Relaxed point defects in SiO2 (P43212)

Each is one defect in a periodic cell, named by the atoms that it adds and removes. Nearby atoms may have rearranged, and its site needn't be the most stable one. Unless it was free, the lattice is the bulk crystal's, which may come from another functional.

As in place of one O atom (AsO47Si24, charge +3), loosely relaxed in r2SCAN:
72
Lattice="-7.5278 -7.5278 0 7.5278 -7.5278 0 0 -7.5278 8.6421" pbc="T T T"
Si 0.732 -7.126 0
Si -2.293 -6.681 0.027
O 1.281 -8.649 0.11
Si -6.756 -6.898 0.073
Si 5.257 -6.375 0.12
O -6.439 -8.461 0.333
O -2.199 -5.138 0.529
O 4.67 -7.672 0.888
O -2.219 -12.6 1.081
O -3.05 -7.59 1.112
O 0.93 -3.519 1.157
O 0.969 -10.968 1.311
O 0.899 -6.239 1.334
O 1.11 -13.603 1.45
O 4.894 -10.223 1.558
O -3.166 -10.191 1.665
Si -2.693 -4.284 1.815
Si 1.704 -12.22 2.012
O 3.281 -12.204 2.043
Si 1.351 -4.833 2.01
Si -3.126 -11.739 2.096
Si 4.768 -8.714 2.11
O 2.949 -4.879 2.155
Si -3.123 -8.692 2.281
O -1.468 -15.913 3.033
O 3.401 -8.561 3.003
O -4.484 -8.435 3.125
O -1.781 -8.56 3.173
O -1.919 -4.706 3.158
O 0.696 -4.762 3.483
O -2.525 -11.837 3.62
O 0.813 -8.503 3.763
Si 2.352 -8.542 4.186
Si -0.727 -5.046 4.197
Si -0.715 -8.153 4.295
O 0.74 -15.337 4.384
Si 2.25 -15.953 4.517
Si -0.891 -15.457 4.467
As 1.234 -11.668 4.498
O -0.805 -6.594 4.671
O -1.667 -14.048 4.843
O 2.487 -10.144 4.884
Si -2.31 -12.594 5.008
O -5.224 -9.942 5.159
O 2.747 -7.478 5.333
O 3.064 -14.965 5.529
O 6.667 -11.639 5.503
O -1.233 -16.522 5.616
O -0.933 -9.095 5.589
O 2.736 -12.329 5.739
O -3.992 -12.437 5.819
O -1.393 -11.737 5.989
Si -4.489 -10.762 6.336
Si -1.342 -17.923 6.393
Si 3.063 -10.783 6.373
Si -4.528 -13.971 6.549
Si 2.933 -13.822 6.626
Si -1.507 -10.216 6.59
O 4.575 -10.548 6.697
O -3.116 -10.057 6.779
O -3.177 -14.321 7.308
O 1.571 -13.914 7.454
O -5.799 -13.846 7.502
O 4.258 -13.59 7.495
O 2.02 -10.406 7.493
O 2.065 -18.477 7.589
O -0.517 -17.898 7.78
O -0.626 -10.154 7.92
O -0.831 -14.732 8.268
O 6.768 -14.19 8.264
Si 0.918 -17.733 8.506
Si 0.84 -10.01 8.58

Bi in place of one Si atom (BiO48Si23, charge +1), loosely relaxed in r2SCAN:
72
Lattice="-7.5278 -7.5278 0 7.5278 -7.5278 0 0 -7.5278 8.6421" pbc="T T T"
Si 4.985 -6.692 0.016
Bi 0.846 -2.425 0.042
Si -2.42 -6.663 0.145
O 0.945 -8.24 0.221
O -6.527 -8.029 0.608
O 1.041 -13.049 0.834
O -2.865 -12.843 0.778
O -2.494 -8.035 0.988
O 4.76 -7.96 0.973
O 0.944 -5.731 0.989
O -2.551 -5.408 1.144
O 1.1 -10.536 1.426
O 4.639 -10.423 1.738
O -2.878 -10.477 1.786
O 0.754 -3.231 1.86
Si 1.342 -12.01 2.042
Si -3.185 -12.016 2.118
Si 1.245 -4.769 2.236
Si 4.426 -11.931 2.267
Si -2.751 -8.954 2.28
Si 4.639 -8.903 2.265
O -4.718 -12.262 2.56
O 2.858 -12.191 2.553
O -4.158 -8.53 2.938
O 3.27 -8.613 3.063
O -1.624 -16.197 3.23
O -2.282 -12.515 3.343
O 0.356 -12.291 3.276
O -1.545 -8.838 3.363
O 0.381 -5.116 3.532
O 5.271 -12.129 3.629
O 0.902 -15.762 3.678
O 0.917 -8.122 4.044
Si 2.4 -15.988 4.213
Si -0.923 -12.652 4.187
Si -0.571 -15.679 4.328
Si 2.454 -8.424 4.429
Si -0.963 -5.14 4.432
Si -0.626 -8.156 4.506
O -0.855 -14.152 4.753
O -1.18 -6.682 4.849
O 2.868 -14.736 5.108
O -5.095 -9.849 5.055
O -4.413 -14.723 5.248
O -0.965 -11.639 5.439
O 2.505 -9.769 5.356
O -0.635 -16.598 5.649
O -0.745 -19.269 5.731
O 3.18 -12.268 5.947
O -0.699 -9.044 5.871
O -4.596 -12.231 6.088
Si -4.529 -10.643 6.339
Si 2.88 -13.793 6.399
Si 3.273 -10.731 6.396
Si -1.405 -10.411 6.355
Si -1.138 -17.887 6.475
Si -4.657 -13.774 6.524
O -2.978 -10.229 6.51
O -2.742 -17.792 6.631
O -6.163 -14.107 7.057
O 1.436 -13.82 7.126
O 4.031 -14.343 7.379
O 2.208 -17.764 7.678
O -3.593 -14.124 7.682
O -0.421 -17.858 7.918
O -0.864 -10.704 7.894
O 2.582 -10.618 7.903
O -0.984 -14.125 8.055
O 6.523 -14.195 8.163
Si 0.565 -21.696 8.447
Si 0.58 -14.266 8.414
Si 0.954 -17.361 8.621

Bi in place of one Si atom (BiO48Si23, charge -1), loosely relaxed in r2SCAN:
72
Lattice="-7.5278 -7.5278 0 7.5278 -7.5278 0 0 -7.5278 8.6421" pbc="T T T"
Si -6.824 -7.011 0.107
Si 0.666 -6.871 0.058
Si 5.137 -6.571 0.142
O 0.913 -8.426 0.425
O -3.074 -7.934 0.601
O -6.739 -8.484 0.692
O -2.723 -12.682 0.846
O -2.671 -5.286 0.881
O 4.714 -7.793 1.113
O 1.318 -13.508 1.213
O 1.105 -10.878 1.297
O 1.064 -5.918 1.292
O 4.78 -10.337 1.74
O -2.885 -10.301 1.857
Si -2.902 -8.701 2.016
Si 1.492 -12.21 2.135
O 0.878 -3.353 2.101
Si -3.067 -11.872 2.195
Si 4.556 -11.888 2.164
Si 4.622 -8.833 2.331
O -1.471 -8.088 2.539
Si 1.398 -4.802 2.458
O 3.028 -12.102 2.633
O -4.526 -12.314 2.708
O -4.117 -8.297 2.995
O 3.186 -8.704 3.064
O -1.688 -16.082 3.346
O -2.051 -12.289 3.377
O 5.563 -12.245 3.367
O 0.573 -12.314 3.453
O 0.918 -15.739 3.825
O 0.639 -5.317 3.797
O 0.723 -8.443 4.011
Si -0.864 -8.141 4.051
Si 2.448 -15.968 4.272
Si -0.77 -12.573 4.312
Si -0.575 -15.638 4.418
Si 2.287 -8.563 4.409
Si -0.845 -5.226 4.42
O -1.756 -9.344 4.661
O -0.828 -14.099 4.839
O -1.187 -6.757 4.837
O -4.963 -9.897 4.975
O -4.706 -14.764 5.165
O 2.879 -14.829 5.327
O 2.492 -9.877 5.316
O -0.792 -11.605 5.602
O -0.705 -16.602 5.706
O 6.682 -11.757 5.687
O 3.094 -12.314 6.037
Si -1.533 -10.199 6.026
O -4.969 -12.282 6.056
Si -4.569 -10.74 6.298
Si -1.232 -17.926 6.478
Si -4.737 -13.824 6.474
Si 3.148 -10.756 6.516
Si 2.949 -13.826 6.576
O -2.998 -10.608 6.603
O -2.82 -17.842 6.66
O -0.672 -9.328 7.019
O -3.291 -13.907 7.204
O -5.948 -14.322 7.402
O 1.584 -13.978 7.437
O 4.244 -14.221 7.452
O 2.153 -17.714 7.588
O -0.472 -17.926 7.907
O 2.413 -10.549 7.913
O -0.886 -14.216 8.272
O 6.701 -14.093 8.441
Si 0.923 -17.503 8.617
Si -2.47 -14.113 8.573
Bi 0.418 -10.418 8.632

Bi in place of one Si atom (BiO48Si23, charge -2, atomic moments summing to 0.6 μB), loosely relaxed in r2SCAN:
72
Lattice="-7.5278 -7.5278 0 7.5278 -7.5278 0 0 -7.5278 8.6421" pbc="T T T"
Si 0.598 -6.922 0.009
Si -2.576 -6.663 0.02
Bi -6.44 -6.465 0.007
O 0.877 -8.496 0.143
Si 0.859 -2.431 0.06
O -6.847 -8.552 0.712
O -3.07 -5.296 0.741
O 4.686 -7.954 0.813
O -2.665 -12.853 0.87
O -2.914 -7.936 0.956
O 0.993 -3.592 1.197
O 1.17 -6.214 1.339
O 0.761 -10.767 1.439
O 4.86 -10.435 1.703
O -2.874 -10.403 1.783
O 0.586 -13.379 2.148
Si -3.05 -11.972 2.145
Si 4.329 -11.911 2.073
Si 4.7 -8.875 2.107
Si 1.39 -4.817 2.129
Si -2.816 -8.867 2.265
Si 1.169 -11.96 2.496
O -4.592 -12.238 2.585
O 2.806 -11.898 2.604
O 3.25 -8.754 2.81
O -1.42 -8.572 3.028
O -1.647 -15.981 3.126
O 5.3 -12.517 3.214
O -4.059 -8.57 3.249
O -2.105 -12.306 3.4
O 0.44 -4.829 3.436
O 0.887 -16.03 3.889
O 0.457 -11.615 3.933
O 1.009 -8.182 3.932
Si 2.585 -8.374 4.229
Si -0.951 -5.133 4.202
Si -0.617 -15.614 4.301
Si -0.547 -8.151 4.342
Si 2.396 -15.992 4.441
Si -0.849 -12.484 4.4
O -4.082 -14.593 4.709
O -0.65 -14.057 4.712
O -0.971 -6.645 4.742
O 2.665 -14.6 5.218
O 2.78 -9.637 5.219
O 6.442 -11.601 5.401
O -4.982 -9.748 5.416
O -0.908 -9.176 5.525
O -1.027 -16.487 5.619
O -1.251 -11.812 5.81
O -4.372 -12.24 6.043
Si -4.437 -13.878 6.142
O 2.837 -12.109 6.082
Si -1.344 -17.877 6.386
O -5.858 -14.458 6.487
Si 2.724 -13.657 6.529
Si 3.088 -10.559 6.499
Si -1.348 -10.368 6.524
Si -4.383 -10.715 6.566
O -2.875 -17.899 6.884
O -2.904 -10.187 6.93
O -3.254 -14.295 7.209
O 3.972 -14.089 7.416
O 1.344 -13.855 7.353
O -0.404 -17.997 7.685
O -0.432 -10.415 7.819
O 2.186 -10.15 7.752
O 2.24 -18.091 7.901
O 6.539 -14.303 7.948
O -0.97 -14.144 8.486
Si 0.861 -17.632 8.621
Si 5.115 -14.179 8.577

Bi in place of one Si atom (BiO48Si23, atomic moments summing to 0.8 μB), loosely relaxed in r2SCAN:
72
Lattice="-7.5278 -7.5278 0 7.5278 -7.5278 0 0 -7.5278 8.6421" pbc="T T T"
O 1.017 -8.247 0.113
Si -2.399 -6.654 0.169
O 4.483 -5.231 0.53
O -6.525 -7.93 0.731
O 1.008 -12.916 0.841
O -2.505 -8.017 1.027
O 0.988 -5.824 1.047
O 4.749 -7.834 1.097
O -2.527 -5.373 1.135
O 1.093 -10.44 1.48
O 4.704 -10.363 1.741
O 0.727 -3.255 1.695
O -2.732 -10.502 1.843
Si -3.188 -12.038 1.967
Si 1.361 -11.926 2.062
Si 1.25 -4.707 2.182
Si 4.473 -11.88 2.256
Si -2.73 -8.963 2.307
Si 4.642 -8.858 2.33
O -4.695 -12.182 2.521
O 2.894 -12.11 2.534
O -2.175 -12.825 2.953
O -4.158 -8.618 2.965
O 3.252 -8.669 3.126
O 0.402 -12.216 3.319
O -1.664 -16.179 3.354
O -1.545 -8.748 3.387
O 0.434 -5.077 3.522
O 5.317 -12.122 3.613
O 0.896 -15.799 3.701
Si -0.98 -12.664 4.024
O 0.913 -8.167 4.14
Si 2.394 -16.029 4.231
Si -0.555 -15.641 4.382
Si -0.903 -5.103 4.424
Si 2.444 -8.506 4.506
Si -0.637 -8.141 4.575
O -0.804 -14.089 4.753
O -1.119 -6.634 4.904
O 2.849 -14.745 5.092
O -1.407 -11.531 5.072
O -5.1 -9.867 5.108
O -4.421 -14.812 5.337
O 2.485 -9.869 5.401
O -0.701 -19.193 5.703
O -0.581 -16.516 5.737
O -0.798 -9.075 5.9
O 3.34 -12.325 5.997
O -4.536 -12.275 6.055
Si -1.492 -10.5 6.296
Si 2.924 -13.832 6.408
Si -4.535 -10.692 6.375
Si -1.128 -17.841 6.487
Si 3.303 -10.781 6.479
O -2.726 -17.733 6.576
Si -4.659 -13.797 6.567
O -3.027 -10.211 6.661
O -6.164 -14.052 7.126
O 1.476 -13.768 7.131
O 4.039 -14.524 7.357
O -0.72 -11.118 7.578
O 2.134 -17.92 7.698
O -3.579 -14.121 7.717
O 2.621 -10.677 7.949
O -0.469 -17.849 7.963
O -0.961 -14.159 8.082
O 6.518 -14.139 8.215
Si 0.617 -14.254 8.409
Si 0.571 -21.659 8.538
Bi 0.777 -9.878 8.502
Si 0.933 -17.37 8.629
Si 4.962 -14.208 8.636

Ga in place of one Si atom (GaO48Si23, charge -1), relaxed in r2SCAN:
72
Lattice="-7.5278 -7.5278 0 7.5278 -7.5278 0 0 -7.5278 8.6421" pbc="T T T"
Si 0.687 -6.835 0.001
Si 0.904 -2.557 0.038
O 0.984 -8.409 0.08
Si -2.484 -6.627 0.075
O -6.626 -8.587 0.528
O -3.01 -5.313 0.847
O 4.564 -5.26 0.77
O -2.869 -7.962 0.893
O 4.619 -7.887 0.898
O 1.307 -6.156 1.326
O 0.823 -3.557 1.31
O 1.029 -13.371 1.44
O 0.853 -10.694 1.376
O 4.79 -10.377 1.666
O -2.819 -10.403 1.806
Si -3.135 -11.951 2.126
Si 4.361 -11.865 2.116
Si 1.288 -12.019 2.217
Si -2.816 -8.855 2.225
Si 4.655 -8.851 2.166
Si 1.361 -4.784 2.187
O 2.847 -11.866 2.643
O -4.649 -12.077 2.673
O 3.281 -8.703 2.998
O -1.449 -8.534 3.023
O -1.612 -16.026 3.104
O -4.098 -8.514 3.135
O -2.142 -12.495 3.269
O 5.323 -12.361 3.308
O 0.443 -4.925 3.498
O 0.435 -11.947 3.597
O 0.89 -16.115 3.841
O 0.936 -8.166 3.988
Si -0.598 -15.687 4.295
Si -0.881 -12.582 4.273
Si -0.952 -5.117 4.278
Si 2.407 -16.007 4.369
Si 2.483 -8.406 4.361
Si -0.626 -8.125 4.353
O -0.641 -14.124 4.66
O -1.059 -6.636 4.8
O -4.4 -14.621 5.035
O 2.595 -14.609 5.146
O -4.843 -9.732 5.341
O 2.577 -9.672 5.359
O 6.541 -11.628 5.516
O -0.966 -9.136 5.547
O -1.003 -16.508 5.626
O -1.181 -11.771 5.628
O -4.353 -12.212 6.007
O 2.979 -12.174 5.977
Si -1.326 -17.873 6.425
Si -4.496 -13.775 6.419
Si 2.739 -13.692 6.457
Si -4.343 -10.696 6.53
Si 3.107 -10.657 6.516
Si -1.325 -10.405 6.471
O -2.874 -17.874 6.845
O -2.852 -10.271 6.97
O -5.855 -14.06 7.175
O -3.176 -14.201 7.275
O 3.965 -14.239 7.331
O 1.369 -13.742 7.32
O -0.364 -10.455 7.741
O 2.218 -18.061 7.806
O -0.432 -17.925 7.757
O 2.263 -10.469 7.865
O 6.466 -14.121 8.113
Si 0.901 -17.534 8.574
Ga -6.878 -14.402 8.637
O -0.887 -14.068 8.562
Si 4.968 -14.143 8.601

Ga in place of one Si atom (GaO48Si23, charge +1, atomic moments summing to 1.7 μB), loosely relaxed in r2SCAN:
72
Lattice="-7.5278 -7.5278 0 7.5278 -7.5278 0 0 -7.5278 8.6421" pbc="T T T"
Si 0.678 -6.84 0.001
Si 0.899 -2.595 0.023
Si -2.473 -6.639 0.076
O 0.959 -8.412 0.167
O -6.587 -8.575 0.472
O -2.944 -12.799 0.808
O 4.631 -7.925 0.84
O -3.008 -5.311 0.817
O -2.84 -7.958 0.915
O 1.283 -6.106 1.303
O 0.893 -3.507 1.344
O 1.039 -13.367 1.442
O 0.795 -10.738 1.367
O 4.829 -10.386 1.675
O -2.834 -10.409 1.787
Si 4.395 -11.878 2.1
Si 4.665 -8.855 2.147
Si -3.12 -11.939 2.167
Si -2.821 -8.867 2.239
Si 1.374 -4.778 2.219
Si 1.295 -11.995 2.253
O 2.861 -11.872 2.607
O -4.63 -12.118 2.701
O 3.276 -8.702 2.948
O -1.611 -15.963 3.064
O -1.482 -8.583 3.089
O -4.138 -8.546 3.103
O -2.109 -12.469 3.292
O 5.327 -12.396 3.301
O 0.444 -4.903 3.513
O 0.469 -11.98 3.632
O 0.873 -16.09 3.828
O 0.933 -8.174 3.963
Si -0.617 -15.677 4.292
Si -0.865 -12.584 4.312
Si 2.483 -8.4 4.312
Si -0.952 -5.128 4.286
Si 2.392 -16.013 4.355
Si -0.62 -8.137 4.377
O -0.655 -14.126 4.704
O -1.036 -6.643 4.821
O -4.401 -14.605 4.987
O 2.638 -14.614 5.117
O -4.886 -9.737 5.342
O 2.605 -9.651 5.325
O 6.529 -11.655 5.536
O -1.046 -16.532 5.589
O -0.904 -9.112 5.625
O -1.16 -11.759 5.656
O 2.918 -12.163 5.97
O -4.395 -12.212 6.055
Si -1.341 -17.884 6.415
Si -4.466 -13.792 6.376
Si 2.744 -13.697 6.424
Si -4.372 -10.669 6.544
Si 3.11 -10.646 6.476
Si -1.328 -10.399 6.493
O -2.884 -17.901 6.856
O -2.869 -10.264 6.949
O -5.865 -14.104 7.13
O -3.218 -14.253 7.29
O 4.01 -14.186 7.298
O 1.401 -13.813 7.314
O -0.439 -17.904 7.746
O 2.21 -18.042 7.834
O -0.413 -10.469 7.809
O 2.243 -10.42 7.822
O 6.473 -14.027 8.169
O -0.888 -14.06 8.503
Si 0.879 -17.523 8.582
Ga -6.854 -14.371 8.626
Si 4.926 -14.136 8.614

Ga in place of one Si atom (GaO48Si23, atomic moments summing to 0.9 μB), relaxed in r2SCAN:
72
Lattice="-7.5278 -7.5278 0 7.5278 -7.5278 0 0 -7.5278 8.6421" pbc="T T T"
Ga 0.66 -14.392 0.004
Si 0.684 -6.843 0.008
Si 0.905 -2.593 0.015
O 0.974 -8.416 0.12
Si -2.481 -6.636 0.068
O -6.568 -8.591 0.494
O -3.019 -5.319 0.827
O 4.567 -5.26 0.775
O -2.886 -7.965 0.882
O 4.636 -7.902 0.901
O 1.293 -6.137 1.327
O 0.813 -3.545 1.312
O 0.83 -10.719 1.385
O 1.002 -13.379 1.462
O 4.793 -10.391 1.669
O -2.796 -10.403 1.796
Si -3.127 -11.938 2.134
Si 4.373 -11.884 2.107
Si 1.285 -12.01 2.249
Si -2.816 -8.854 2.218
Si 4.658 -8.868 2.176
Si 1.359 -4.777 2.201
O 2.85 -11.896 2.632
O -4.646 -12.064 2.663
O 3.278 -8.722 2.993
O -1.454 -8.509 3.011
O -1.61 -16.03 3.105
O -4.104 -8.547 3.13
O -2.132 -12.5 3.264
O 5.332 -12.389 3.294
O 0.45 -4.899 3.514
O 0.442 -11.96 3.626
O 0.892 -16.096 3.819
O 0.93 -8.185 3.977
Si -0.595 -15.692 4.3
Si -0.886 -12.592 4.289
Si 2.474 -8.42 4.349
Si -0.631 -8.125 4.344
Si -0.95 -5.12 4.283
Si 2.405 -16.014 4.366
O -0.652 -14.132 4.675
O -1.033 -6.636 4.818
O -4.415 -14.623 5.017
O 2.618 -14.614 5.136
O -4.877 -9.732 5.357
O 2.57 -9.673 5.363
O 6.522 -11.64 5.527
O -0.983 -9.137 5.539
O -0.981 -16.519 5.629
O -1.201 -11.779 5.637
O -4.398 -12.215 6.027
O 2.988 -12.182 5.984
Si -1.324 -17.877 6.429
Si -4.477 -13.786 6.397
Si 2.749 -13.704 6.449
Si -4.367 -10.687 6.544
Si 3.119 -10.661 6.505
Si -1.345 -10.404 6.461
O -2.874 -17.862 6.848
O -2.868 -10.275 6.969
O -5.853 -14.093 7.173
O -3.183 -14.219 7.266
O 3.989 -14.246 7.325
O 1.393 -13.77 7.33
O -0.376 -10.429 7.735
O 2.213 -18.066 7.834
O -0.436 -17.937 7.767
O 2.267 -10.479 7.86
O 6.47 -14.076 8.158
O -0.887 -14.071 8.544
Si 0.888 -17.537 8.588
Si 4.94 -14.147 8.622

Al in place of one Si atom (AlO48Si23, charge -1), relaxed in r2SCAN:
72
Lattice="-7.5278 -7.5278 0 7.5278 -7.5278 0 0 -7.5278 8.6421" pbc="T T T"
Si 0.691 -6.836 0
Si -2.463 -6.621 0.044
Si 0.887 -2.556 0.02
O 0.968 -8.404 0.206
O -6.65 -8.554 0.376
O 4.514 -5.245 0.701
O -2.826 -7.961 0.865
O 4.532 -7.867 0.943
O -2.922 -5.31 0.859
O 1.227 -6.075 1.317
O 1.068 -13.419 1.366
O 0.89 -10.748 1.368
O 0.764 -3.47 1.356
O 4.766 -10.375 1.676
O -2.771 -10.404 1.776
Si -3.143 -11.944 2.069
Si 4.386 -11.876 2.127
Si 1.314 -12.09 2.185
Si -2.81 -8.856 2.196
Si 4.642 -8.853 2.193
Si 1.333 -4.716 2.191
O -4.658 -12.022 2.622
O 2.867 -11.943 2.636
O -1.482 -8.516 3.046
O -1.585 -16.028 3.074
O 3.315 -8.739 3.098
O -4.126 -8.536 3.065
O -2.15 -12.543 3.191
O 5.349 -12.339 3.333
O 0.466 -4.859 3.539
O 0.438 -12.038 3.552
O 0.901 -16.06 3.836
O 0.922 -8.226 3.961
Si -0.909 -12.605 4.224
Si 2.428 -15.986 4.335
Si -0.6 -15.685 4.289
Si -0.93 -5.097 4.308
Si 2.452 -8.434 4.415
Si -0.63 -8.126 4.358
O -0.703 -14.133 4.683
O -1.006 -6.624 4.807
O -4.506 -14.618 5.091
O 2.67 -14.588 5.1
O -4.819 -9.706 5.313
O 2.517 -9.681 5.441
O -1.221 -11.737 5.536
O -0.985 -16.535 5.603
O 6.526 -11.651 5.58
O -0.97 -9.108 5.576
O -4.418 -12.189 6.009
O 3.03 -12.186 6.023
Si -1.327 -17.865 6.45
Si 2.811 -13.724 6.45
Si -1.328 -10.414 6.448
Si -4.564 -13.743 6.458
Si -4.352 -10.668 6.517
Si 3.111 -10.669 6.57
O -2.876 -17.828 6.865
O -2.85 -10.287 6.965
O 4.057 -14.294 7.284
O -3.222 -14.164 7.279
O -5.894 -13.992 7.273
O 1.451 -13.833 7.323
O -0.341 -10.534 7.697
O 2.217 -17.978 7.788
O -0.435 -17.883 7.783
O 2.28 -10.53 7.936
O 6.5 -14.16 8.264
O -0.876 -14.086 8.438
Al 0.644 -21.935 8.641
Si 0.906 -17.519 8.602
Si 4.971 -14.163 8.619

Al in place of one Si atom (AlO48Si23, charge +1, atomic moments summing to 1.8 μB), loosely relaxed in r2SCAN:
72
Lattice="-7.5278 -7.5278 0 7.5278 -7.5278 0 0 -7.5278 8.6421" pbc="T T T"
Si 0.887 -2.594 0.027
Si -2.448 -6.628 0.051
O -6.66 -8.542 0.338
O 0.943 -8.4 0.269
O -2.92 -5.304 0.838
O 4.58 -5.272 0.761
O -2.793 -7.953 0.894
O 4.518 -7.925 0.854
O 1.086 -13.367 1.328
O 1.222 -6.036 1.289
O 0.826 -10.77 1.357
O 0.852 -3.428 1.399
O 4.816 -10.377 1.685
O -2.815 -10.411 1.752
Si -3.122 -11.941 2.121
Si 4.419 -11.878 2.117
Si 1.334 -12.048 2.214
Si -2.824 -8.871 2.211
Si 4.652 -8.852 2.164
Si 1.356 -4.726 2.223
O 2.885 -11.908 2.607
O -4.633 -12.092 2.662
O -1.579 -15.934 3.005
O 3.314 -8.702 3.043
O -4.17 -8.552 3.034
O -1.52 -8.6 3.117
O -2.122 -12.485 3.254
O 5.346 -12.358 3.339
O 0.463 -4.865 3.545
O 0.479 -12.094 3.576
O 0.878 -16.039 3.83
O 0.913 -8.237 3.931
Si 2.411 -15.995 4.323
Si -0.627 -15.675 4.274
Si -0.883 -12.606 4.276
Si -0.933 -5.117 4.313
Si 2.447 -8.422 4.365
Si -0.631 -8.147 4.377
O -0.714 -14.137 4.73
O -1 -6.643 4.813
O -4.532 -14.599 5.062
O 2.694 -14.603 5.084
O -4.859 -9.72 5.305
O 2.554 -9.659 5.394
O -1.068 -16.575 5.532
O -1.137 -11.725 5.591
O 6.538 -11.691 5.602
O -0.9 -9.089 5.654
O 2.935 -12.172 5.992
O -4.444 -12.187 6.061
Si -1.345 -17.885 6.427
Si -4.523 -13.754 6.433
Si 2.799 -13.719 6.417
Si 3.104 -10.661 6.522
Si -4.378 -10.643 6.529
Si -1.324 -10.401 6.48
O -2.887 -17.888 6.872
O -2.862 -10.282 6.937
O 4.098 -14.199 7.243
O -3.233 -14.208 7.287
O -5.886 -14.014 7.255
O 1.471 -13.891 7.318
O 2.213 -17.96 7.816
O -0.436 -17.847 7.752
O -0.406 -10.516 7.795
O 2.253 -10.473 7.885
O 6.503 -14.204 8.318
O -0.873 -14.075 8.405
Si 0.884 -17.499 8.601
Al -6.859 -14.385 8.639
Si 0.685 -14.364 8.64
Si 4.924 -14.167 8.617

Al in place of one Si atom (AlO48Si23, charge +3), relaxed in r2SCAN:
72
Lattice="-7.5278 -7.5278 0 7.5278 -7.5278 0 0 -7.5278 8.6421" pbc="T T T"
Al -6.853 -6.878 0
Si 0.688 -6.856 0.001
Si -2.443 -6.615 0.038
Si 0.881 -2.597 0.052
O 0.921 -8.417 0.303
O -6.675 -8.557 0.378
O 4.466 -7.91 0.846
O -2.897 -5.274 0.808
O 4.603 -5.266 0.755
O -2.802 -7.92 0.907
O 1.13 -13.398 1.333
O 1.248 -6.037 1.27
O 0.804 -10.801 1.357
O 0.864 -3.441 1.418
O -2.825 -10.4 1.734
O 4.861 -10.352 1.691
Si -3.102 -11.937 2.116
Si 4.443 -11.855 2.095
Si 1.354 -12.069 2.203
Si -2.836 -8.864 2.206
Si 4.642 -8.827 2.159
Si 1.38 -4.741 2.226
O 2.906 -11.887 2.578
O -4.61 -12.101 2.664
O -1.602 -15.867 2.997
O 3.301 -8.727 3.044
O -4.191 -8.571 3.023
O -1.546 -8.608 3.141
O -2.091 -12.463 3.247
O 5.368 -12.348 3.317
O 0.486 -4.901 3.548
O 0.519 -12.142 3.582
O 0.86 -16.012 3.845
O 0.899 -8.235 3.933
Si 2.399 -16.001 4.319
Si -0.653 -15.657 4.275
Si -0.866 -12.596 4.279
Si -0.921 -5.114 4.303
Si 2.436 -8.423 4.363
Si -0.643 -8.149 4.391
O -0.714 -14.123 4.766
O -1.02 -6.639 4.806
O -4.542 -14.594 5.049
O 2.714 -14.607 5.07
O -4.88 -9.717 5.312
O 2.542 -9.652 5.404
O -1.106 -16.58 5.513
O -1.095 -11.689 5.581
O 6.558 -11.68 5.587
O -0.903 -9.066 5.688
O 2.888 -12.173 5.997
O -4.454 -12.188 6.057
Si -1.353 -17.888 6.422
Si -4.544 -13.756 6.429
Si 2.804 -13.728 6.411
Si 3.084 -10.663 6.53
Si -4.392 -10.646 6.531
Si -1.321 -10.392 6.498
O -2.896 -17.926 6.861
O -2.87 -10.3 6.928
O 4.121 -14.163 7.227
O -3.234 -14.189 7.274
O -5.892 -14.036 7.253
O 1.483 -13.952 7.309
O -0.442 -17.83 7.745
O 2.211 -17.954 7.826
O -0.417 -10.516 7.823
O 2.245 -10.471 7.896
O 6.511 -14.234 8.333
O -0.866 -14.083 8.396
Si 0.877 -17.514 8.61
Si 4.939 -14.164 8.612

Al in place of one Si atom (AlO48Si23, atomic moments summing to 0.9 μB), relaxed in r2SCAN:
72
Lattice="-7.5278 -7.5278 0 7.5278 -7.5278 0 0 -7.5278 8.6421" pbc="T T T"
Si 0.693 -6.835 0.001
Si -2.453 -6.628 0.038
Si 0.879 -2.597 0.006
O 0.971 -8.399 0.223
O -6.685 -8.554 0.319
O 4.54 -5.239 0.704
O -2.923 -5.318 0.85
O -2.832 -7.965 0.854
O 4.532 -7.884 0.941
O 1.227 -6.06 1.311
O 1.056 -13.402 1.366
O 0.877 -10.744 1.376
O 0.778 -3.451 1.367
O 4.765 -10.384 1.67
O -2.764 -10.402 1.773
Si -3.133 -11.933 2.082
Si 4.401 -11.888 2.121
Si 1.315 -12.063 2.204
Si -2.81 -8.851 2.192
Si 4.643 -8.87 2.203
Si 1.334 -4.716 2.201
O -4.651 -12.029 2.616
O 2.872 -11.963 2.623
O -4.135 -8.539 3.049
O -1.489 -8.509 3.048
O -1.578 -16.032 3.066
O 3.312 -8.745 3.094
O -2.141 -12.548 3.19
O 5.352 -12.341 3.335
O 0.468 -4.849 3.546
O 0.443 -12.052 3.563
O 0.904 -16.051 3.82
O 0.915 -8.231 3.956
Si -0.909 -12.616 4.234
Si 2.429 -15.984 4.328
Si -0.596 -15.692 4.29
Si -0.928 -5.096 4.315
Si 2.442 -8.434 4.406
Si -0.636 -8.122 4.358
O -0.708 -14.141 4.69
O -0.998 -6.622 4.82
O -4.515 -14.615 5.08
O 2.681 -14.586 5.092
O -4.823 -9.701 5.312
O 2.512 -9.673 5.442
O -1.224 -11.738 5.54
O -0.977 -16.544 5.601
O 6.523 -11.663 5.596
O -0.974 -9.1 5.586
O -4.436 -12.183 6.018
O 3.022 -12.179 6.033
Si -4.537 -13.741 6.438
Si 2.81 -13.724 6.44
Si -1.344 -10.412 6.438
Si -1.322 -17.866 6.453
Si -4.364 -10.655 6.523
Si 3.121 -10.659 6.559
O -2.874 -17.821 6.867
O -2.858 -10.289 6.969
O 4.074 -14.283 7.274
O -3.217 -14.173 7.27
O -5.879 -14 7.268
O 1.464 -13.839 7.327
O -0.359 -10.533 7.7
O 2.211 -17.978 7.799
O -0.438 -17.888 7.793
O 2.285 -10.5 7.934
O 6.499 -14.188 8.323
O -0.871 -14.084 8.426
Si 0.899 -17.509 8.608
Al -6.858 -14.383 8.638
Si 4.927 -14.171 8.635
